Relaxed structures: R-3m KYS2(10-14) on F-43m ZnTe(110)

3 cells of KYS2(10-14) on 4 of ZnTe(110), with [20-2-1] along [1-10]; the film is strained by +0.8% and −0.3% in the plane and +0.2% along its normal. The learned potential PET-MAD placed the film on the substrate, for up to three pairs of terminations. DFT then relaxed up to 6 Å on each side of the interface, with the rest of the substrate held and the rest of the film rigid, and the same atoms of each slab alone.

The interface (21 K, 42 S, 36 Te, 21 Y and 36 Zn atoms), relaxed in r2SCAN+rVV10:
156
Lattice="8.606 0 0 0 12.1707 0 0 0 51.84" pbc="T T F"
Te 2.148 4.4 6.812
Te 6.451 4.4 6.812
Te 2.148 10.485 6.812
Te 6.451 10.485 6.812
Zn 4.298 5.62 7.541
Zn 8.601 5.62 7.541
Zn 4.298 11.705 7.541
Zn 8.601 11.705 7.541
Zn 2.15 3.059 9.073
Zn 6.453 3.059 9.073
Zn 2.15 9.144 9.073
Zn 6.453 9.144 9.073
Te 4.3 1.528 9.178
Te 8.603 1.528 9.178
Te 4.3 7.613 9.178
Te 8.603 7.613 9.178
Te 2.152 4.547 11.281
Te 6.455 4.547 11.281
Zn 0.001 6.075 11.325
Zn 4.304 6.075 11.325
Te 2.152 10.633 11.281
Te 6.455 10.633 11.281
Zn 0.001 12.16 11.325
Zn 4.304 12.16 11.325
Te 0 1.521 13.448
Te 4.303 1.521 13.448
Zn 2.151 3.043 13.448
Zn 6.455 3.043 13.448
Te 0 7.607 13.448
Te 4.303 7.607 13.448
Zn 2.151 9.128 13.448
Zn 6.455 9.128 13.448
Zn 0 0 15.599
Zn 4.303 0 15.599
Te 2.151 4.564 15.599
Te 6.455 4.564 15.599
Zn 0 6.085 15.599
Zn 4.303 6.085 15.599
Te 2.151 10.649 15.599
Te 6.455 10.649 15.599
Te 0 1.521 17.751
Te 4.303 1.521 17.751
Zn 2.151 3.043 17.751
Zn 6.455 3.043 17.751
Te 0 7.607 17.751
Te 4.303 7.607 17.751
Zn 2.151 9.128 17.751
Zn 6.455 9.128 17.751
Te 6.441 4.651 19.831
Zn 8.604 12.091 19.842
Te 2.159 4.62 19.862
Zn 0.006 6.137 19.922
Te 2.176 10.608 19.92
Te 6.433 10.601 19.901
Zn 4.309 12.149 19.901
Zn 4.291 6.173 19.995
Te 8.58 1.576 21.865
Zn 2.204 2.958 21.875
Zn 6.407 3.067 21.885
Te 4.337 1.499 22.045
Te 0.001 7.737 22.064
Zn 2.273 9.141 22.132
Zn 6.322 9.156 22.113
Te 4.294 7.489 22.326
Zn 0.009 5.68 23.578
Zn 8.543 11.878 23.616
Te 2.075 4.285 24.107
Te 6.521 4.365 24.126
Te 6.374 10.686 24.227
Te 2.173 10.788 24.199
Zn 4.306 0.249 24.412
Zn 4.28 5.631 24.478
S 4.161 1.344 26.52
K 6.727 7.644 26.628
S 4.219 5.607 26.871
K 6.721 3.384 27.234
Y 2.325 3.456 27.169
S 4.219 9.512 27.241
Y 2.398 11.451 27.294
K 6.699 11.564 27.332
S 0.563 1.4 27.391
S 0.544 5.529 27.415
Y 2.416 7.586 27.449
S 0.508 9.5 27.494
S 2.455 3.455 29.883
S 2.414 11.577 30.008
Y 0.556 1.423 30.146
K 4.85 1.406 30.127
Y 0.506 5.48 30.148
K 4.889 5.517 30.081
S 2.405 7.488 30.076
Y 0.502 9.536 30.195
K 4.86 9.516 30.216
S 7.273 3.436 30.337
S 7.277 7.503 30.346
S 7.276 11.586 30.364
S 0.548 1.422 32.921
S 0.548 5.479 32.921
S 0.548 9.536 32.921
K 2.979 3.451 33.105
Y 7.285 3.45 33.105
K 2.979 7.508 33.105
Y 7.285 7.507 33.105
K 2.979 11.565 33.105
Y 7.285 11.564 33.105
S 5.412 1.425 33.29
S 5.412 5.481 33.29
S 5.412 9.538 33.29
S 7.281 3.45 35.864
S 7.281 7.507 35.864
S 7.281 11.564 35.864
K 1.107 1.423 36.049
Y 5.412 1.422 36.049
K 1.107 5.48 36.049
Y 5.412 5.478 36.049
K 1.107 9.537 36.049
Y 5.412 9.535 36.049
S 3.539 3.453 36.233
S 3.539 7.51 36.233
S 3.539 11.567 36.233
S 5.408 1.422 38.808
S 5.408 5.479 38.808
S 5.408 9.536 38.808
Y 3.539 3.45 38.992
K 7.84 3.451 38.992
Y 3.539 7.507 38.992
K 7.84 7.508 38.992
Y 3.539 11.564 38.992
K 7.84 11.565 38.992
S 1.666 1.425 39.176
S 1.666 5.481 39.176
S 1.666 9.538 39.176
S 3.535 3.452 41.766
S 3.535 7.508 41.766
S 3.535 11.565 41.766
Y 1.694 1.42 41.948
K 5.933 1.424 41.945
Y 1.694 5.477 41.948
K 5.933 5.481 41.945
Y 1.694 9.534 41.948
K 5.933 9.538 41.945
S 8.39 3.451 42.022
S 8.39 7.508 42.022
S 8.39 11.565 42.022
S 1.575 1.423 44.694
Y 8.268 3.451 44.663
S 1.575 5.48 44.694
Y 8.268 7.508 44.663
S 1.575 9.537 44.694
Y 8.268 11.565 44.663
S 6.54 1.423 45.04
K 4.059 3.453 45.038
S 6.54 5.48 45.04
K 4.059 7.509 45.038
S 6.54 9.536 45.04
K 4.059 11.566 45.038

The strained slab of R-3m KYS2(10-14) alone (21 K, 42 S and 21 Y atoms), relaxed in r2SCAN+rVV10:
84
Lattice="8.606 0 0 0 12.1707 0 0 0 32" pbc="T T F"
S 4.272 1.422 7.009
K 6.762 3.452 7.007
S 4.272 5.479 7.009
K 6.762 7.508 7.007
S 4.272 9.536 7.009
K 6.762 11.565 7.007
S 0.636 1.422 7.356
Y 2.54 3.45 7.394
S 0.636 5.479 7.356
Y 2.54 7.507 7.394
S 0.636 9.536 7.356
Y 2.54 11.564 7.394
S 2.421 3.45 10.026
S 2.421 7.507 10.026
S 2.421 11.564 10.026
Y 0.514 1.421 10.107
K 4.882 1.422 10.112
Y 0.514 5.478 10.107
K 4.882 5.479 10.112
Y 0.514 9.535 10.107
K 4.882 9.536 10.112
S 7.28 3.45 10.28
S 7.28 7.507 10.28
S 7.28 11.564 10.28
S 0.542 1.421 12.874
S 0.542 5.478 12.874
S 0.542 9.534 12.874
Y 7.279 3.449 13.058
K 2.974 3.45 13.058
K 2.974 7.507 13.058
Y 7.279 7.506 13.058
K 2.974 11.564 13.058
Y 7.279 11.563 13.058
S 5.406 1.423 13.243
S 5.406 5.48 13.243
S 5.406 9.537 13.243
S 7.275 3.449 15.818
S 7.275 7.506 15.818
S 7.275 11.563 15.818
K 1.101 1.422 16.002
Y 5.406 1.421 16.002
K 1.101 5.479 16.002
Y 5.406 5.477 16.002
K 1.101 9.536 16.002
Y 5.406 9.534 16.002
S 3.533 3.452 16.186
S 3.533 7.509 16.186
S 3.533 11.566 16.186
S 5.402 1.421 18.761
S 5.402 5.478 18.761
S 5.402 9.534 18.761
Y 3.533 3.449 18.945
K 7.834 3.45 18.945
Y 3.533 7.506 18.945
K 7.834 7.507 18.945
Y 3.533 11.563 18.945
K 7.834 11.564 18.945
S 1.66 1.423 19.13
S 1.66 5.48 19.13
S 1.66 9.537 19.13
S 3.529 3.45 21.719
S 3.529 7.507 21.719
S 3.529 11.564 21.719
Y 1.688 1.419 21.901
K 5.927 1.423 21.898
Y 1.688 5.476 21.901
K 5.927 5.48 21.898
Y 1.688 9.533 21.901
K 5.927 9.537 21.898
S 8.384 3.45 21.974
S 8.384 7.507 21.974
S 8.384 11.564 21.974
S 1.569 1.422 24.646
Y 8.262 3.45 24.616
S 1.569 5.479 24.646
Y 8.262 7.507 24.616
S 1.569 9.536 24.646
Y 8.262 11.563 24.616
S 6.535 1.422 24.993
K 4.053 3.451 24.991
S 6.535 5.478 24.993
K 4.053 7.508 24.991
S 6.535 9.535 24.993
K 4.053 11.565 24.991
